Relaxed surfaces of Au7PdAg4 (P-3m1)

Miller indices refer to the conventional cell with roughly a = 5.8 Å, c = 21.4 Å. A slab's termination, or an adsorbate's site, needn't be the most stable one. Unless it was free, the lattice is the bulk crystal's, which may come from another functional.

A (0001) slab with CO added as an adsorbate (12 Ag, 21 Au, 1 C, 1 O and 3 Pd atoms), relaxed in RPBE with the first 28 atoms held:
38
Lattice="5.9084 0 0 -2.9542 5.1168 0 0 0 33.7094" pbc="T T F"
Au 1.473 0.85 5.916
Au 4.435 0.85 5.916
Au 0 3.411 5.91
Au 2.954 3.416 5.916
Pd 0 0 8.356
Au 2.954 0.002 8.375
Au 1.479 2.557 8.375
Au 4.43 2.557 8.375
Ag 0 1.697 10.761
Au 2.954 1.706 10.786
Ag -1.484 4.268 10.761
Ag 1.484 4.268 10.761
Ag 1.471 0.849 13.193
Ag 4.437 0.849 13.193
Au 0 3.411 13.183
Ag 2.954 3.418 13.193
Pd 0 0 15.605
Au 2.954 0 15.605
Au -1.477 2.558 15.605
Au 1.477 2.558 15.605
Ag 0 1.699 18.017
Au 2.954 1.706 18.026
Ag -1.483 4.268 18.017
Ag 1.483 4.268 18.017
Ag 1.47 0.849 20.448
Ag 4.439 0.849 20.448
Au 0 3.411 20.423
Ag 2.954 3.42 20.448
Au 2.956 0.014 22.835
Au 1.496 2.542 22.834
Au 4.415 2.542 22.835
Pd 2.956 5.11 22.835
Au 0.003 1.69 25.215
Au -1.481 4.259 25.214
Au 1.486 4.258 25.214
Au 2.958 1.695 25.452
C 2.953 1.696 27.506
O 2.95 1.687 28.653

A (0001) slab with CO added as an adsorbate (12 Ag, 21 Au, 1 C, 1 O and 3 Pd atoms), relaxed in RPBE with the first 28 atoms held:
38
Lattice="5.9084 0 0 -2.9542 5.1168 0 0 0 33.7094" pbc="T T F"
Au 1.473 0.85 5.916
Au 4.435 0.85 5.916
Au 0 3.411 5.91
Au 2.954 3.416 5.916
Pd 0 0 8.356
Au 2.954 0.002 8.375
Au 1.479 2.557 8.375
Au 4.43 2.557 8.375
Ag 0 1.697 10.761
Au 2.954 1.706 10.786
Ag -1.484 4.268 10.761
Ag 1.484 4.268 10.761
Ag 1.471 0.849 13.193
Ag 4.437 0.849 13.193
Au 0 3.411 13.183
Ag 2.954 3.418 13.193
Pd 0 0 15.605
Au 2.954 0 15.605
Au -1.477 2.558 15.605
Au 1.477 2.558 15.605
Ag 0 1.699 18.017
Au 2.954 1.706 18.026
Ag -1.483 4.268 18.017
Ag 1.483 4.268 18.017
Ag 1.47 0.849 20.448
Ag 4.439 0.849 20.448
Au 0 3.411 20.423
Ag 2.954 3.42 20.448
Au 4.411 2.547 22.828
Au 1.444 2.556 22.817
Au -0.019 5.09 22.817
Pd 0.024 0.014 22.945
Au 2.85 1.645 25.182
Au 1.473 4.262 25.222
Au -0.04 1.627 25.444
Au -1.565 4.269 25.444
C -0.729 2.991 26.958
O -0.705 3.004 28.125

A (0001) slab with CO added as an adsorbate (12 Ag, 21 Au, 1 C, 1 O and 3 Pd atoms), relaxed in RPBE with the first 28 atoms held:
38
Lattice="5.9084 0 0 -2.9542 5.1168 0 0 0 33.7094" pbc="T T F"
Au 1.473 0.85 5.916
Au 4.435 0.85 5.916
Au 0 3.411 5.91
Au 2.954 3.416 5.916
Pd 0 0 8.356
Au 2.954 0.002 8.375
Au 1.479 2.557 8.375
Au 4.43 2.557 8.375
Ag 0 1.697 10.761
Au 2.954 1.706 10.786
Ag -1.484 4.268 10.761
Ag 1.484 4.268 10.761
Ag 1.471 0.849 13.193
Ag 4.437 0.849 13.193
Au 0 3.411 13.183
Ag 2.954 3.418 13.193
Pd 0 0 15.605
Au 2.954 0 15.605
Au -1.477 2.558 15.605
Au 1.477 2.558 15.605
Ag 0 1.699 18.017
Au 2.954 1.706 18.026
Ag -1.483 4.268 18.017
Ag 1.483 4.268 18.017
Ag 1.47 0.849 20.448
Ag 4.439 0.849 20.448
Au 0 3.411 20.423
Ag 2.954 3.42 20.448
Au -1.472 2.564 22.813
Au 1.466 2.564 22.813
Au -0.003 5.108 22.813
Pd 5.906 0 22.963
Au 2.95 1.706 25.18
Au -0.005 1.655 25.364
Au -1.526 4.29 25.364
Au 1.517 4.29 25.365
C -0.003 3.413 26.749
O -0.005 3.412 27.926

A (0001) slab with CO2H added as an adsorbate (12 Ag, 21 Au, 1 C, 1 H, 2 O and 3 Pd atoms), relaxed in RPBE with the first 28 atoms held:
40
Lattice="5.9084 0 0 -2.9542 5.1168 0 0 0 33.7094" pbc="T T F"
Au 1.473 0.85 5.916
Au 4.435 0.85 5.916
Au 0 3.411 5.91
Au 2.954 3.416 5.916
Pd 0 0 8.356
Au 2.954 0.002 8.375
Au 1.479 2.557 8.375
Au 4.43 2.557 8.375
Ag 0 1.697 10.761
Au 2.954 1.706 10.786
Ag -1.484 4.268 10.761
Ag 1.484 4.268 10.761
Ag 1.471 0.849 13.193
Ag 4.437 0.849 13.193
Au 0 3.411 13.183
Ag 2.954 3.418 13.193
Pd 0 0 15.605
Au 2.954 0 15.605
Au -1.477 2.558 15.605
Au 1.477 2.558 15.605
Ag 0 1.699 18.017
Au 2.954 1.706 18.026
Ag -1.483 4.268 18.017
Ag 1.483 4.268 18.017
Ag 1.47 0.849 20.448
Ag 4.439 0.849 20.448
Au 0 3.411 20.423
Ag 2.954 3.42 20.448
Pd -0.001 0.006 22.854
Au 2.955 0.016 22.854
Au 1.494 2.549 22.861
Au 4.41 2.545 22.851
Au -1.484 4.271 25.23
Au -0.003 1.71 25.259
Au 1.484 4.278 25.258
Au 2.964 1.736 25.653
C 2.818 1.537 27.776
H 3.772 3.192 27.958
O 2.26 0.585 28.259
O 3.367 2.51 28.529

A (0001) slab (12 Ag, 21 Au and 3 Pd atoms), relaxed in RPBE with the first 28 atoms held:
36
Lattice="5.9084 0 0 -2.9542 5.1168 0 0 0 33.7094" pbc="T T F"
Au 1.473 0.85 5.916
Au 4.435 0.85 5.916
Au 0 3.411 5.91
Au 2.954 3.416 5.916
Pd 0 0 8.356
Au 2.954 0.002 8.375
Au 1.479 2.557 8.375
Au 4.43 2.557 8.375
Ag 0 1.697 10.761
Au 2.954 1.706 10.786
Ag -1.484 4.268 10.761
Ag 1.484 4.268 10.761
Ag 1.471 0.849 13.193
Ag 4.437 0.849 13.193
Au 0 3.411 13.183
Ag 2.954 3.418 13.193
Pd 0 0 15.605
Au 2.954 0 15.605
Au -1.477 2.558 15.605
Au 1.477 2.558 15.605
Ag 0 1.699 18.017
Au 2.954 1.706 18.026
Ag -1.483 4.268 18.017
Ag 1.483 4.268 18.017
Ag 1.47 0.849 20.448
Ag 4.439 0.849 20.448
Au 0 3.411 20.423
Ag 2.954 3.42 20.448
Au 2.953 0.001 22.834
Au -1.478 2.56 22.833
Au 1.476 2.559 22.834
Pd 5.907 0.001 22.861
Au -0.001 1.705 25.3
Au 2.953 1.708 25.306
Au -1.481 4.267 25.299
Au 1.478 4.268 25.3
